Relaxed structures: I41/amd TiO2(101) on R-3c Ba3W2O9(01-12)

4 cells of TiO2(101) on 1 of Ba3W2O9(01-12), with [010] along [01-1-1]; the film is strained by −1.4% and −1.8% in the plane and +1.8% along its normal. The learned potential PET-MAD placed the film on the substrate, for up to three pairs of terminations. DFT then relaxed up to 6 Å on each side of the interface, with the rest of the substrate held and the rest of the film rigid, and the same atoms of each slab alone.

The strained slab of I41/amd TiO2(101) alone (96 O and 48 Ti atoms), relaxed in r2SCAN+rVV10:
144
Lattice="7.4355 0 0 0 10.1004 0 0 0 33.6" pbc="T T F"
O 0.978 2.405 6.73
O 4.696 2.405 6.73
O 2.837 7.455 6.73
O 6.555 7.455 6.73
O 2.837 0.264 7.298
O 6.555 0.264 7.298
O 0.978 5.314 7.298
O 4.696 5.314 7.298
Ti 0.978 0.79 7.538
Ti 4.696 0.79 7.538
Ti 2.837 5.84 7.538
Ti 6.554 5.84 7.538
Ti 0.978 3.523 8.205
Ti 4.696 3.523 8.205
O 2.837 3.918 8.216
O 6.555 3.918 8.216
Ti 2.837 8.574 8.205
Ti 6.555 8.574 8.205
O 0.978 8.969 8.216
O 4.696 8.969 8.216
O 0.978 1.675 9.087
O 4.696 1.675 9.087
O 2.837 6.725 9.087
O 6.555 6.725 9.087
O 0.978 3.904 10.244
O 4.696 3.904 10.244
O 2.837 8.954 10.244
O 6.555 8.954 10.244
Ti 0.979 2.164 11.001
Ti 4.696 2.164 11.001
Ti 2.837 7.215 11.001
Ti 6.555 7.215 11.001
O 2.837 1.742 11.112
O 6.555 1.742 11.112
O 0.979 6.792 11.112
O 4.696 6.792 11.112
O 0.979 0.287 11.786
O 4.697 0.287 11.786
O 2.838 5.337 11.786
O 6.555 5.337 11.786
Ti 0.979 4.964 11.912
Ti 4.697 4.964 11.912
Ti 2.838 10.014 11.912
Ti 6.556 10.014 11.912
O 0.979 3.149 12.613
O 4.697 3.149 12.613
O 2.838 8.199 12.613
O 6.556 8.199 12.613
O 2.837 0.272 13.823
O 6.555 0.272 13.823
O 0.979 5.322 13.823
O 4.696 5.322 13.823
Ti 0.978 3.507 14.524
Ti 4.696 3.507 14.524
Ti 2.837 8.557 14.524
Ti 6.555 8.557 14.524
O 2.838 3.131 14.684
O 6.555 3.131 14.684
O 0.979 8.182 14.684
O 4.697 8.182 14.684
O 0.979 1.669 15.331
O 4.697 1.669 15.331
O 2.838 6.719 15.331
O 6.555 6.719 15.331
Ti 2.838 1.293 15.491
Ti 6.556 1.293 15.491
Ti 0.979 6.343 15.491
Ti 4.697 6.343 15.491
O 0.979 4.529 16.192
O 4.697 4.529 16.192
O 2.838 9.579 16.192
O 6.556 9.579 16.192
O 2.837 1.651 17.402
O 6.555 1.651 17.402
O 0.979 6.702 17.402
O 4.696 6.702 17.402
Ti 0.978 4.887 18.104
Ti 4.696 4.887 18.104
Ti 2.837 9.937 18.104
Ti 6.555 9.937 18.104
O 2.838 4.511 18.263
O 6.555 4.511 18.263
O 0.979 9.561 18.263
O 4.697 9.561 18.263
O 0.979 3.049 18.91
O 4.697 3.049 18.91
O 2.838 8.099 18.91
O 6.555 8.099 18.91
Ti 2.838 2.673 19.07
Ti 6.556 2.673 19.07
Ti 0.979 7.723 19.07
Ti 4.697 7.723 19.07
O 2.838 0.858 19.771
O 6.556 0.858 19.771
O 0.979 5.908 19.771
O 4.697 5.908 19.771
O 2.837 3.031 20.981
O 6.555 3.031 20.981
O 0.979 8.081 20.981
O 4.696 8.081 20.981
Ti 2.837 1.217 21.683
Ti 6.555 1.217 21.683
Ti 0.978 6.267 21.683
Ti 4.696 6.267 21.683
O 0.979 0.841 21.842
O 4.697 0.841 21.842
O 2.838 5.891 21.842
O 6.555 5.891 21.842
O 0.979 4.429 22.467
O 4.697 4.429 22.467
O 2.838 9.479 22.467
O 6.555 9.479 22.467
Ti 2.84 4.017 22.593
Ti 6.558 4.017 22.593
Ti 0.981 9.067 22.593
Ti 4.699 9.067 22.593
O 2.836 2.277 23.349
O 6.554 2.277 23.349
O 0.977 7.327 23.349
O 4.695 7.327 23.349
O 2.837 4.503 24.504
O 6.555 4.503 24.504
O 0.978 9.553 24.504
O 4.696 9.553 24.504
O 0.977 2.261 25.375
O 4.694 2.261 25.375
Ti 2.833 2.661 25.394
Ti 6.551 2.661 25.394
O 2.836 7.311 25.375
O 6.553 7.311 25.375
Ti 0.974 7.711 25.394
Ti 4.692 7.711 25.394
Ti 0.976 0.352 26.044
Ti 4.694 0.352 26.044
Ti 2.835 5.402 26.044
Ti 6.553 5.402 26.044
O 2.836 0.866 26.307
O 6.554 0.866 26.307
O 0.977 5.916 26.307
O 4.695 5.916 26.307
O 2.834 3.776 26.86
O 6.552 3.776 26.86
O 0.976 8.827 26.86
O 4.693 8.827 26.86
